Relaxed structures from a DFT study of Mo(PF3)6 adsorbed on Mo/N-terminated β-Mo2N(001)

They can include metastable forms and reference structures, such as a clean host or a free molecule. Learned potentials proposed many of the starting structures, and made any amorphous part.

A slab (F18Mo109N54P6), relaxed in rev-vdW-DF2 with the first 108 atoms held:
187
Lattice="12.7318 0 0 0 12.7318 0 0 0 32.5" pbc="T T F"
Mo 2.132 0 6
Mo 6.376 0 6
Mo 10.62 0 6
Mo 2.132 4.244 6
Mo 6.376 4.244 6
Mo 10.62 4.244 6
Mo 2.132 8.488 6
Mo 6.376 8.488 6
Mo 10.62 8.488 6
N 0.01 0 6.094
N 4.254 0 6.094
N 8.498 0 6.094
N 0.01 4.244 6.094
N 4.254 4.244 6.094
N 8.498 4.244 6.094
N 0.01 8.488 6.094
N 4.254 8.488 6.094
N 8.498 8.488 6.094
Mo 0.01 2.122 6.189
Mo 4.254 2.122 6.189
Mo 8.498 2.122 6.189
Mo 0.01 6.366 6.189
Mo 4.254 6.366 6.189
Mo 8.498 6.366 6.189
Mo 0.01 10.61 6.189
Mo 4.254 10.61 6.189
Mo 8.498 10.61 6.189
Mo 2.132 2.122 7.997
Mo 6.376 2.122 7.997
Mo 10.62 2.122 7.997
Mo 2.132 6.366 7.997
Mo 6.376 6.366 7.997
Mo 10.62 6.366 7.997
Mo 2.132 10.61 7.997
Mo 6.376 10.61 7.997
Mo 10.62 10.61 7.997
N 2.132 0 8.091
N 6.376 0 8.091
N 10.62 0 8.091
N 2.132 4.244 8.091
N 6.376 4.244 8.091
N 10.62 4.244 8.091
N 2.132 8.488 8.091
N 6.376 8.488 8.091
N 10.62 8.488 8.091
Mo 0.01 0 8.185
Mo 4.254 0 8.185
Mo 8.498 0 8.185
Mo 0.01 4.244 8.185
Mo 4.254 4.244 8.185
Mo 8.498 4.244 8.185
Mo 0.01 8.488 8.185
Mo 4.254 8.488 8.185
Mo 8.498 8.488 8.185
Mo 0.01 2.122 9.993
Mo 4.254 2.122 9.993
Mo 8.498 2.122 9.993
Mo 0.01 6.366 9.993
Mo 4.254 6.366 9.993
Mo 8.498 6.366 9.993
Mo 0.01 10.61 9.993
Mo 4.254 10.61 9.993
Mo 8.498 10.61 9.993
N 2.132 2.122 10.088
N 6.376 2.122 10.088
N 10.62 2.122 10.088
N 2.132 6.366 10.088
N 6.376 6.366 10.088
N 10.62 6.366 10.088
N 2.132 10.61 10.088
N 6.376 10.61 10.088
N 10.62 10.61 10.088
Mo 2.132 0 10.182
Mo 6.376 0 10.182
Mo 10.62 0 10.182
Mo 2.132 4.244 10.182
Mo 6.376 4.244 10.182
Mo 10.62 4.244 10.182
Mo 2.132 8.488 10.182
Mo 6.376 8.488 10.182
Mo 10.62 8.488 10.182
Mo 0.01 0 11.99
Mo 4.254 0 11.99
Mo 8.498 0 11.99
Mo 0.01 4.244 11.99
Mo 4.254 4.244 11.99
Mo 8.498 4.244 11.99
Mo 0.01 8.488 11.99
Mo 4.254 8.488 11.99
Mo 8.498 8.488 11.99
N 0.01 2.122 12.084
N 4.254 2.122 12.084
N 8.498 2.122 12.084
N 0.01 6.366 12.084
N 4.254 6.366 12.084
N 8.498 6.366 12.084
N 0.01 10.61 12.084
N 4.254 10.61 12.084
N 8.498 10.61 12.084
Mo 2.132 2.122 12.178
Mo 6.376 2.122 12.178
Mo 10.62 2.122 12.178
Mo 2.132 6.366 12.178
Mo 6.376 6.366 12.178
Mo 10.62 6.366 12.178
Mo 2.132 10.61 12.178
Mo 6.376 10.61 12.178
Mo 10.62 10.61 12.178
N 0.011 0.003 14.055
N 4.253 0.001 14.059
Mo 6.376 0 14.147
N 8.498 0.001 14.058
Mo 10.621 0.005 14.148
N 0.01 4.244 14.053
N 4.253 4.244 14.059
Mo 6.376 4.245 14.149
N 8.499 4.245 14.06
N 0.01 8.489 14.058
Mo 2.131 8.489 14.145
N 4.254 8.489 14.057
Mo 6.376 8.489 14.148
N 8.498 8.488 14.057
Mo 10.621 8.489 14.145
Mo 2.131 0.005 14.151
Mo 2.13 4.242 14.151
Mo 10.622 4.243 14.152
Mo 0.011 2.124 14.264
Mo 4.254 2.123 14.261
Mo 8.498 2.123 14.261
Mo 0.01 6.367 14.263
Mo 4.254 6.367 14.26
Mo 8.498 6.366 14.26
Mo 0.01 10.611 14.264
Mo 4.254 10.61 14.261
Mo 8.497 10.61 14.26
Mo 2.14 2.121 15.963
Mo 6.376 2.122 15.967
Mo 10.611 2.121 15.962
Mo 2.14 6.368 15.964
Mo 6.376 6.369 15.968
Mo 10.612 6.368 15.963
Mo 2.135 10.608 15.967
Mo 6.376 10.609 15.968
Mo 10.617 10.607 15.966
Mo 0.009 4.25 16.058
Mo 8.485 4.247 16.06
Mo 4.269 4.25 16.058
Mo 0.01 8.488 16.057
Mo 4.254 8.488 16.057
Mo 8.498 8.488 16.057
Mo 0.009 12.726 16.055
Mo 4.265 12.727 16.057
Mo 8.486 12.729 16.057
N 6.375 0 16.317
N 2.138 4.245 16.31
N 6.376 4.245 16.32
N 10.614 4.244 16.312
N 2.132 8.487 16.31
N 6.376 8.489 16.31
N 10.62 8.486 16.31
N 2.135 12.729 16.309
N 10.615 12.727 16.305
F 0.096 4.483 18.69
F 12.614 0.261 18.909
F 2.334 1.835 18.933
F 10.687 1.692 18.966
F 10.717 4.636 19.796
P 11.778 1.113 19.96
F 2.873 3.902 19.988
P 12.229 4.405 20.174
P 2.2 2.523 20.352
F 10.918 12.654 20.534
F 12.58 5.88 20.594
F 3.45 1.844 21.034
Mo 0.121 2.551 21.493
F 1.409 12.151 21.818
F 9.456 2.322 21.994
P 0.787 0.6 22.661
P 10.813 2.756 22.671
F 10.371 4.204 23.124
P 1.108 3.883 23.186
F 2.679 3.995 23.288
F 0.771 5.417 23.3
F 12.464 12.488 23.469
F 1.904 0.683 23.772
F 10.613 2.03 24.055
F 0.824 3.488 24.687

A slab (F18Mo109N54P6), relaxed in rev-vdW-DF2 with the first 108 atoms held:
187
Lattice="12.7318 0 0 0 12.7318 0 0 0 32.5" pbc="T T F"
Mo 2.132 0 6
Mo 6.376 0 6
Mo 10.62 0 6
Mo 2.132 4.244 6
Mo 6.376 4.244 6
Mo 10.62 4.244 6
Mo 2.132 8.488 6
Mo 6.376 8.488 6
Mo 10.62 8.488 6
N 0.01 0 6.094
N 4.254 0 6.094
N 8.498 0 6.094
N 0.01 4.244 6.094
N 4.254 4.244 6.094
N 8.498 4.244 6.094
N 0.01 8.488 6.094
N 4.254 8.488 6.094
N 8.498 8.488 6.094
Mo 0.01 2.122 6.189
Mo 4.254 2.122 6.189
Mo 8.498 2.122 6.189
Mo 0.01 6.366 6.189
Mo 4.254 6.366 6.189
Mo 8.498 6.366 6.189
Mo 0.01 10.61 6.189
Mo 4.254 10.61 6.189
Mo 8.498 10.61 6.189
Mo 2.132 2.122 7.997
Mo 6.376 2.122 7.997
Mo 10.62 2.122 7.997
Mo 2.132 6.366 7.997
Mo 6.376 6.366 7.997
Mo 10.62 6.366 7.997
Mo 2.132 10.61 7.997
Mo 6.376 10.61 7.997
Mo 10.62 10.61 7.997
N 2.132 0 8.091
N 6.376 0 8.091
N 10.62 0 8.091
N 2.132 4.244 8.091
N 6.376 4.244 8.091
N 10.62 4.244 8.091
N 2.132 8.488 8.091
N 6.376 8.488 8.091
N 10.62 8.488 8.091
Mo 0.01 0 8.185
Mo 4.254 0 8.185
Mo 8.498 0 8.185
Mo 0.01 4.244 8.185
Mo 4.254 4.244 8.185
Mo 8.498 4.244 8.185
Mo 0.01 8.488 8.185
Mo 4.254 8.488 8.185
Mo 8.498 8.488 8.185
Mo 0.01 2.122 9.993
Mo 4.254 2.122 9.993
Mo 8.498 2.122 9.993
Mo 0.01 6.366 9.993
Mo 4.254 6.366 9.993
Mo 8.498 6.366 9.993
Mo 0.01 10.61 9.993
Mo 4.254 10.61 9.993
Mo 8.498 10.61 9.993
N 2.132 2.122 10.088
N 6.376 2.122 10.088
N 10.62 2.122 10.088
N 2.132 6.366 10.088
N 6.376 6.366 10.088
N 10.62 6.366 10.088
N 2.132 10.61 10.088
N 6.376 10.61 10.088
N 10.62 10.61 10.088
Mo 2.132 0 10.182
Mo 6.376 0 10.182
Mo 10.62 0 10.182
Mo 2.132 4.244 10.182
Mo 6.376 4.244 10.182
Mo 10.62 4.244 10.182
Mo 2.132 8.488 10.182
Mo 6.376 8.488 10.182
Mo 10.62 8.488 10.182
Mo 0.01 0 11.99
Mo 4.254 0 11.99
Mo 8.498 0 11.99
Mo 0.01 4.244 11.99
Mo 4.254 4.244 11.99
Mo 8.498 4.244 11.99
Mo 0.01 8.488 11.99
Mo 4.254 8.488 11.99
Mo 8.498 8.488 11.99
N 0.01 2.122 12.084
N 4.254 2.122 12.084
N 8.498 2.122 12.084
N 0.01 6.366 12.084
N 4.254 6.366 12.084
N 8.498 6.366 12.084
N 0.01 10.61 12.084
N 4.254 10.61 12.084
N 8.498 10.61 12.084
Mo 2.132 2.122 12.178
Mo 6.376 2.122 12.178
Mo 10.62 2.122 12.178
Mo 2.132 6.366 12.178
Mo 6.376 6.366 12.178
Mo 10.62 6.366 12.178
Mo 2.132 10.61 12.178
Mo 6.376 10.61 12.178
Mo 10.62 10.61 12.178
N 4.253 -0.001 14.059
Mo 6.376 0 14.147
N 8.498 -0.001 14.058
N 0.01 4.243 14.058
Mo 2.131 4.243 14.146
N 4.254 4.243 14.057
Mo 6.376 4.243 14.148
N 8.497 4.244 14.057
Mo 10.62 4.243 14.145
N 0.01 8.488 14.053
N 4.253 8.488 14.06
Mo 6.376 8.486 14.149
N 8.499 8.488 14.06
N 0.011 12.729 14.054
Mo 10.621 12.727 14.148
Mo 2.13 8.489 14.151
Mo 10.622 8.489 14.153
Mo 2.131 12.727 14.15
Mo 0.01 2.121 14.264
Mo 4.254 2.122 14.261
Mo 8.497 2.122 14.26
Mo 0.01 6.365 14.263
Mo 4.254 6.365 14.26
Mo 8.498 6.366 14.26
Mo 0.011 10.608 14.264
Mo 4.254 10.609 14.261
Mo 8.497 10.609 14.261
Mo 2.135 2.124 15.967
Mo 6.376 2.123 15.968
Mo 10.617 2.125 15.966
Mo 2.14 6.364 15.964
Mo 6.376 6.363 15.968
Mo 10.612 6.364 15.964
Mo 2.14 10.611 15.963
Mo 6.376 10.61 15.967
Mo 10.611 10.611 15.962
Mo 0.009 0.006 16.055
Mo 4.264 0.004 16.057
Mo 8.485 0.004 16.057
Mo 0.01 4.244 16.057
Mo 4.254 4.244 16.057
Mo 8.498 4.243 16.057
Mo 0.01 8.482 16.059
Mo 4.268 8.482 16.058
Mo 8.485 8.484 16.06
N 2.134 0.003 16.31
N 6.375 0 16.317
N 10.615 0.006 16.303
N 2.132 4.245 16.31
N 6.376 4.243 16.31
N 10.62 4.246 16.31
N 2.138 8.487 16.31
N 6.376 8.487 16.32
N 10.615 8.488 16.313
F 0.101 8.256 18.7
F 10.682 11.018 18.92
F 12.596 12.469 18.889
F 2.326 10.909 18.966
F 10.715 8.077 19.787
P 11.748 11.617 19.931
F 2.862 8.857 20.053
P 12.22 8.332 20.177
P 2.172 10.236 20.39
F 10.864 0.073 20.476
F 12.589 6.865 20.608
F 3.404 10.931 21.087
Mo 0.072 10.202 21.494
F 1.34 0.61 21.819
F 9.395 10.386 21.916
P 10.743 9.99 22.633
P 0.702 12.166 22.658
F 10.313 8.546 23.109
P 1.037 8.89 23.216
F 0.718 7.353 23.331
F 12.355 0.283 23.431
F 2.607 8.801 23.355
F 1.791 12.1 23.798
F 10.5 10.744 23.994
F 0.713 9.29 24.708

A slab (F18Mo109N54P6), relaxed in rev-vdW-DF2 with the first 108 atoms held:
187
Lattice="12.7318 0 0 0 12.7318 0 0 0 32.5" pbc="T T F"
Mo 2.132 0 6
Mo 6.376 0 6
Mo 10.62 0 6
Mo 2.132 4.244 6
Mo 6.376 4.244 6
Mo 10.62 4.244 6
Mo 2.132 8.488 6
Mo 6.376 8.488 6
Mo 10.62 8.488 6
N 0.01 0 6.094
N 4.254 0 6.094
N 8.498 0 6.094
N 0.01 4.244 6.094
N 4.254 4.244 6.094
N 8.498 4.244 6.094
N 0.01 8.488 6.094
N 4.254 8.488 6.094
N 8.498 8.488 6.094
Mo 0.01 2.122 6.189
Mo 4.254 2.122 6.189
Mo 8.498 2.122 6.189
Mo 0.01 6.366 6.189
Mo 4.254 6.366 6.189
Mo 8.498 6.366 6.189
Mo 0.01 10.61 6.189
Mo 4.254 10.61 6.189
Mo 8.498 10.61 6.189
Mo 2.132 2.122 7.997
Mo 6.376 2.122 7.997
Mo 10.62 2.122 7.997
Mo 2.132 6.366 7.997
Mo 6.376 6.366 7.997
Mo 10.62 6.366 7.997
Mo 2.132 10.61 7.997
Mo 6.376 10.61 7.997
Mo 10.62 10.61 7.997
N 2.132 0 8.091
N 6.376 0 8.091
N 10.62 0 8.091
N 2.132 4.244 8.091
N 6.376 4.244 8.091
N 10.62 4.244 8.091
N 2.132 8.488 8.091
N 6.376 8.488 8.091
N 10.62 8.488 8.091
Mo 0.01 0 8.185
Mo 4.254 0 8.185
Mo 8.498 0 8.185
Mo 0.01 4.244 8.185
Mo 4.254 4.244 8.185
Mo 8.498 4.244 8.185
Mo 0.01 8.488 8.185
Mo 4.254 8.488 8.185
Mo 8.498 8.488 8.185
Mo 0.01 2.122 9.993
Mo 4.254 2.122 9.993
Mo 8.498 2.122 9.993
Mo 0.01 6.366 9.993
Mo 4.254 6.366 9.993
Mo 8.498 6.366 9.993
Mo 0.01 10.61 9.993
Mo 4.254 10.61 9.993
Mo 8.498 10.61 9.993
N 2.132 2.122 10.088
N 6.376 2.122 10.088
N 10.62 2.122 10.088
N 2.132 6.366 10.088
N 6.376 6.366 10.088
N 10.62 6.366 10.088
N 2.132 10.61 10.088
N 6.376 10.61 10.088
N 10.62 10.61 10.088
Mo 2.132 0 10.182
Mo 6.376 0 10.182
Mo 10.62 0 10.182
Mo 2.132 4.244 10.182
Mo 6.376 4.244 10.182
Mo 10.62 4.244 10.182
Mo 2.132 8.488 10.182
Mo 6.376 8.488 10.182
Mo 10.62 8.488 10.182
Mo 0.01 0 11.99
Mo 4.254 0 11.99
Mo 8.498 0 11.99
Mo 0.01 4.244 11.99
Mo 4.254 4.244 11.99
Mo 8.498 4.244 11.99
Mo 0.01 8.488 11.99
Mo 4.254 8.488 11.99
Mo 8.498 8.488 11.99
N 0.01 2.122 12.084
N 4.254 2.122 12.084
N 8.498 2.122 12.084
N 0.01 6.366 12.084
N 4.254 6.366 12.084
N 8.498 6.366 12.084
N 0.01 10.61 12.084
N 4.254 10.61 12.084
N 8.498 10.61 12.084
Mo 2.132 2.122 12.178
Mo 6.376 2.122 12.178
Mo 10.62 2.122 12.178
Mo 2.132 6.366 12.178
Mo 6.376 6.366 12.178
Mo 10.62 6.366 12.178
Mo 2.132 10.61 12.178
Mo 6.376 10.61 12.178
Mo 10.62 10.61 12.178
N 4.253 0 14.059
Mo 6.375 0.001 14.147
N 8.499 -0.001 14.059
N 0.01 4.244 14.058
Mo 2.131 4.244 14.145
N 4.255 4.244 14.057
Mo 6.376 4.244 14.147
N 8.498 4.244 14.057
Mo 10.621 4.245 14.146
N 0.009 8.49 14.054
Mo 2.131 8.491 14.148
N 4.253 8.488 14.059
Mo 6.375 8.488 14.147
N 8.499 8.489 14.059
N 0.009 12.73 14.055
Mo 2.131 12.73 14.15
Mo 10.622 8.492 14.155
Mo 10.622 12.729 14.154
Mo 0.009 2.122 14.264
Mo 4.253 2.122 14.26
Mo 8.497 2.123 14.26
Mo 0.009 6.366 14.264
Mo 4.253 6.366 14.26
Mo 8.497 6.365 14.26
Mo 0.008 10.61 14.264
Mo 4.254 10.61 14.261
Mo 8.496 10.61 14.261
Mo 2.136 2.123 15.965
Mo 6.375 2.124 15.968
Mo 10.614 2.124 15.966
Mo 2.136 6.363 15.965
Mo 6.375 6.364 15.968
Mo 10.616 6.365 15.968
Mo 2.141 10.61 15.96
Mo 6.375 10.61 15.967
Mo 10.612 10.61 15.962
Mo 0.012 0.008 16.057
Mo 4.266 0.003 16.059
Mo 8.485 0.01 16.056
Mo 0.01 4.244 16.058
Mo 4.253 4.244 16.057
Mo 8.498 4.244 16.057
Mo 0.013 8.482 16.057
Mo 4.269 8.485 16.058
Mo 8.485 8.479 16.056
N 2.138 0.001 16.308
N 6.377 0.001 16.318
N 10.616 0.003 16.314
N 2.132 4.243 16.31
N 6.375 4.244 16.31
N 10.619 4.244 16.31
N 2.139 8.484 16.304
N 6.377 8.488 16.319
N 10.616 8.486 16.315
F 0.205 0.079 18.806
F 0.198 8.617 18.808
F 10.18 10.679 18.81
F 1.84 10.367 18.93
P 0.882 9.563 19.9
F 10.959 0.73 19.968
F 10.081 8.587 19.951
P 12.33 0.014 20.277
P 10.346 10.105 20.284
F 1.945 8.518 20.415
F 8.909 10.471 20.808
F 0.366 1.259 20.864
Mo 12.296 10.709 21.482
F 2.721 11.976 21.636
F 12.333 7.317 22.049
P 1.598 11.318 22.529
P 12.07 8.714 22.733
F 2.489 10.215 23.216
P 11.107 11.812 23.213
F 11.203 0.649 23.346
F 10.647 8.39 23.339
F 9.545 11.675 23.341
F 1.611 12.373 23.702
F 0.185 8.483 24.042
F 11.48 11.448 24.704

A slab (F18Mo109N54P6), relaxed in rev-vdW-DF2 with the first 108 atoms held:
187
Lattice="12.7318 0 0 0 12.7318 0 0 0 32.5" pbc="T T F"
Mo 2.132 0 6
Mo 6.376 0 6
Mo 10.62 0 6
Mo 2.132 4.244 6
Mo 6.376 4.244 6
Mo 10.62 4.244 6
Mo 2.132 8.488 6
Mo 6.376 8.488 6
Mo 10.62 8.488 6
N 0.01 0 6.094
N 4.254 0 6.094
N 8.498 0 6.094
N 0.01 4.244 6.094
N 4.254 4.244 6.094
N 8.498 4.244 6.094
N 0.01 8.488 6.094
N 4.254 8.488 6.094
N 8.498 8.488 6.094
Mo 0.01 2.122 6.189
Mo 4.254 2.122 6.189
Mo 8.498 2.122 6.189
Mo 0.01 6.366 6.189
Mo 4.254 6.366 6.189
Mo 8.498 6.366 6.189
Mo 0.01 10.61 6.189
Mo 4.254 10.61 6.189
Mo 8.498 10.61 6.189
Mo 2.132 2.122 7.997
Mo 6.376 2.122 7.997
Mo 10.62 2.122 7.997
Mo 2.132 6.366 7.997
Mo 6.376 6.366 7.997
Mo 10.62 6.366 7.997
Mo 2.132 10.61 7.997
Mo 6.376 10.61 7.997
Mo 10.62 10.61 7.997
N 2.132 0 8.091
N 6.376 0 8.091
N 10.62 0 8.091
N 2.132 4.244 8.091
N 6.376 4.244 8.091
N 10.62 4.244 8.091
N 2.132 8.488 8.091
N 6.376 8.488 8.091
N 10.62 8.488 8.091
Mo 0.01 0 8.185
Mo 4.254 0 8.185
Mo 8.498 0 8.185
Mo 0.01 4.244 8.185
Mo 4.254 4.244 8.185
Mo 8.498 4.244 8.185
Mo 0.01 8.488 8.185
Mo 4.254 8.488 8.185
Mo 8.498 8.488 8.185
Mo 0.01 2.122 9.993
Mo 4.254 2.122 9.993
Mo 8.498 2.122 9.993
Mo 0.01 6.366 9.993
Mo 4.254 6.366 9.993
Mo 8.498 6.366 9.993
Mo 0.01 10.61 9.993
Mo 4.254 10.61 9.993
Mo 8.498 10.61 9.993
N 2.132 2.122 10.088
N 6.376 2.122 10.088
N 10.62 2.122 10.088
N 2.132 6.366 10.088
N 6.376 6.366 10.088
N 10.62 6.366 10.088
N 2.132 10.61 10.088
N 6.376 10.61 10.088
N 10.62 10.61 10.088
Mo 2.132 0 10.182
Mo 6.376 0 10.182
Mo 10.62 0 10.182
Mo 2.132 4.244 10.182
Mo 6.376 4.244 10.182
Mo 10.62 4.244 10.182
Mo 2.132 8.488 10.182
Mo 6.376 8.488 10.182
Mo 10.62 8.488 10.182
Mo 0.01 0 11.99
Mo 4.254 0 11.99
Mo 8.498 0 11.99
Mo 0.01 4.244 11.99
Mo 4.254 4.244 11.99
Mo 8.498 4.244 11.99
Mo 0.01 8.488 11.99
Mo 4.254 8.488 11.99
Mo 8.498 8.488 11.99
N 0.01 2.122 12.084
N 4.254 2.122 12.084
N 8.498 2.122 12.084
N 0.01 6.366 12.084
N 4.254 6.366 12.084
N 8.498 6.366 12.084
N 0.01 10.61 12.084
N 4.254 10.61 12.084
N 8.498 10.61 12.084
Mo 2.132 2.122 12.178
Mo 6.376 2.122 12.178
Mo 10.62 2.122 12.178
Mo 2.132 6.366 12.178
Mo 6.376 6.366 12.178
Mo 10.62 6.366 12.178
Mo 2.132 10.61 12.178
Mo 6.376 10.61 12.178
Mo 10.62 10.61 12.178
N 0.009 0.001 14.058
Mo 2.132 0 14.148
N 4.255 0.001 14.058
N 8.497 0.003 14.055
Mo 10.618 0.004 14.147
N 0.009 4.245 14.06
Mo 2.132 4.245 14.149
N 4.255 4.244 14.059
N 8.497 4.244 14.053
N 0.01 8.488 14.057
Mo 2.132 8.489 14.148
N 4.254 8.488 14.057
Mo 6.377 8.489 14.145
N 8.498 8.489 14.058
Mo 10.619 8.489 14.146
Mo 6.377 0.005 14.15
Mo 6.378 4.242 14.152
Mo 10.617 4.244 14.151
Mo 0.011 2.123 14.26
Mo 4.253 2.123 14.261
Mo 8.497 2.124 14.264
Mo 0.009 6.366 14.26
Mo 4.254 6.367 14.26
Mo 8.498 6.366 14.264
Mo 0.01 10.61 14.26
Mo 4.253 10.61 14.261
Mo 8.498 10.611 14.264
Mo 2.132 2.122 15.967
Mo 6.368 2.121 15.963
Mo 10.629 2.121 15.961
Mo 2.132 6.369 15.968
Mo 6.368 6.368 15.964
Mo 10.628 6.368 15.963
Mo 2.132 10.608 15.968
Mo 6.373 10.608 15.967
Mo 10.623 10.607 15.966
Mo 0.022 4.246 16.06
Mo 8.5 4.248 16.059
Mo 4.239 4.25 16.058
Mo 0.009 8.488 16.057
Mo 4.254 8.488 16.057
Mo 8.498 8.488 16.057
Mo 0.02 12.73 16.057
Mo 4.242 12.726 16.056
Mo 8.499 12.728 16.056
N 2.132 0 16.317
N 2.131 4.245 16.32
N 6.37 4.245 16.31
N 10.626 4.244 16.311
N 2.132 8.489 16.309
N 6.376 8.487 16.31
N 10.62 8.486 16.311
N 6.373 12.728 16.308
N 10.624 12.727 16.304
F 8.431 4.477 18.694
F 8.558 0.223 18.89
F 6.141 1.829 18.909
F 10.576 1.508 19.068
F 10.58 4.448 19.736
F 5.662 3.936 19.915
P 9.394 1.008 19.993
P 9.067 4.329 20.157
P 6.283 2.543 20.315
F 8.845 5.821 20.605
F 10.127 12.485 20.606
F 5.003 1.922 20.997
Mo 8.348 2.515 21.484
F 6.996 12.143 21.832
F 11.689 1.988 22.147
P 7.589 0.61 22.672
P 10.368 2.648 22.703
F 10.958 4.083 23
P 7.394 3.922 23.134
F 5.848 4.24 23.114
F 7.918 5.394 23.32
F 8.584 12.509 23.564
F 6.413 0.743 23.715
F 10.441 2.08 24.171
F 7.499 3.465 24.641
